Relaxed structures from a DFT study of the aqueous cleavage of the Si-Si bond of Si(OSiH3)2(SiH3)-SiH3 (a cluster model of silicon under its native oxide) by HF2⁻; 3 further explicit waters

They can include metastable forms and fragments. Learned potentials proposed many of the starting structures.

The reactants' complex (2 F, 19 H, 5 O and 5 Si atoms, charge -1, singlet), relaxed in B3LYP-D4 in a continuum of water:
31
pbc="F F F"
Si -2.052 0.011 0.782
O -1.313 0.243 -0.673
Si -0.311 -0.378 -1.816
Si 0.836 1.396 -2.845
O 0.814 -1.326 -1.042
Si 1.307 -2.899 -0.866
Si -1.591 -1.695 -3.294
F 0.237 0.746 4.632
F 1.665 -0.518 3.378
O 2.089 0.433 0.917
O 0.553 2.778 0.85
O -0.838 2.773 3.292
H -1.05 -0.34 1.813
H -2.746 1.265 1.148
H -3.041 -1.09 0.663
H -0.118 2.471 -3.225
H 1.869 1.958 -1.939
H 1.502 0.898 -4.079
H 2.653 -3.051 -1.462
H 1.353 -3.212 0.58
H 0.342 -3.788 -1.556
H -0.715 -2.416 -4.255
H -2.506 -0.808 -4.059
H -2.405 -2.689 -2.545
H 0.953 0.108 4.003
H 1.696 -0.197 0.288
H 1.921 0.047 1.81
H 0.056 2.77 1.697
H 1.083 1.95 0.863
H -0.474 2.009 3.804
H -1.768 2.549 3.138

The products' complex (2 F, 19 H, 5 O and 5 Si atoms, charge -1, singlet), relaxed in B3LYP-D4 in a continuum of water:
31
pbc="F F F"
Si -1.021 1.674 1.959
O 0.249 1.047 1.102
Si 0.976 -0.471 1.155
Si 2.67 -0.989 2.691
O 0.291 -1.624 0.137
Si -0.939 -2.703 0.387
Si -2.523 0.867 -1.762
F -0.163 -0.955 2.439
F 2.083 -0.014 -0.067
O 0.875 1.22 -3.319
O 1.095 2.73 -0.957
O 1.096 -1.474 -2.537
H -1.173 3.074 1.493
H -2.281 0.945 1.682
H -0.751 1.686 3.415
H 2.565 -2.413 3.123
H 4.062 -0.788 2.197
H 2.524 -0.163 3.924
H -1.108 -3.424 -0.899
H -0.592 -3.684 1.442
H -2.216 -2.033 0.723
H -2.734 1.075 -3.216
H -1.907 2.08 -1.174
H -1.64 -0.299 -1.549
H 0.853 -1.499 -1.584
H 0.941 0.281 -3.037
H 0.944 1.739 -2.487
H 0.391 3.396 -0.958
H -3.833 0.619 -1.111
H 0.419 -2.01 -2.977
H 0.847 2.11 -0.234

An intermediate (2 F, 19 H, 5 O and 5 Si atoms, charge -1, singlet), relaxed in B3LYP-D4 in a continuum of water:
31
pbc="F F F"
Si 0.493 -3.484 1.562
O 0.928 -2.03 0.936
Si 0.093 -0.679 0.381
Si -0.441 -0.869 -1.911
O 1.588 0.255 0.044
Si 3.166 -0.183 0.04
Si -0.42 0.847 2.106
F 1.23 2.485 -3.583
F -1.528 -1.519 0.722
O -3.402 0.286 -0.061
O -1.963 2.57 -0.751
O 0.73 2.523 -1.211
H -0.289 -3.335 2.815
H -0.291 -4.291 0.594
H 1.748 -4.213 1.873
H 0.771 -0.769 -2.774
H -1.396 0.163 -2.404
H -1.07 -2.191 -2.201
H 3.652 -0.543 1.398
H 3.429 -1.332 -0.867
H 3.957 0.98 -0.442
H -0.061 2.258 1.795
H 0.434 0.459 3.272
H -1.825 0.853 2.604
H -2.812 -0.422 0.283
H -3.984 0.507 0.682
H -2.451 1.747 -0.503
H -2.149 3.193 -0.032
H -0.247 2.519 -1.033
H 1.008 2.481 -2.594
H 1.102 1.733 -0.742

An intermediate (2 F, 19 H, 5 O and 5 Si atoms, charge -1, singlet), relaxed in B3LYP-D4 in a continuum of water:
31
pbc="F F F"
Si -2.405 1.121 -1.494
O -1.825 0.584 -0.032
Si -1.664 -0.688 0.977
Si -2.491 -2.717 0.15
O -0.144 -0.743 1.534
Si 1.341 -1.467 1.566
Si 0.671 -1.078 -2.265
F 3.642 1.658 0.002
F -2.549 -0.275 2.278
O 2.242 2.181 2.302
O 0.067 2.727 0.69
O 1.699 1.917 -1.332
H -1.504 2.184 -1.981
H -3.763 1.672 -1.275
H -2.471 -0.002 -2.453
H -1.453 -3.769 0.268
H -3.674 -3.117 0.958
H -2.908 -2.562 -1.263
H 1.96 -1.135 2.871
H 1.18 -2.934 1.446
H 2.181 -0.953 0.466
H -0.141 -1.545 -3.472
H -0.171 -1.793 -1.206
H 1.762 -2.145 -2.355
H 2.289 1.461 2.948
H 2.843 1.917 1.571
H -0.596 2.016 0.685
H 0.727 2.476 1.379
H 1.026 2.239 -0.672
H 2.776 1.751 -0.629
H 1.354 1.016 -1.663
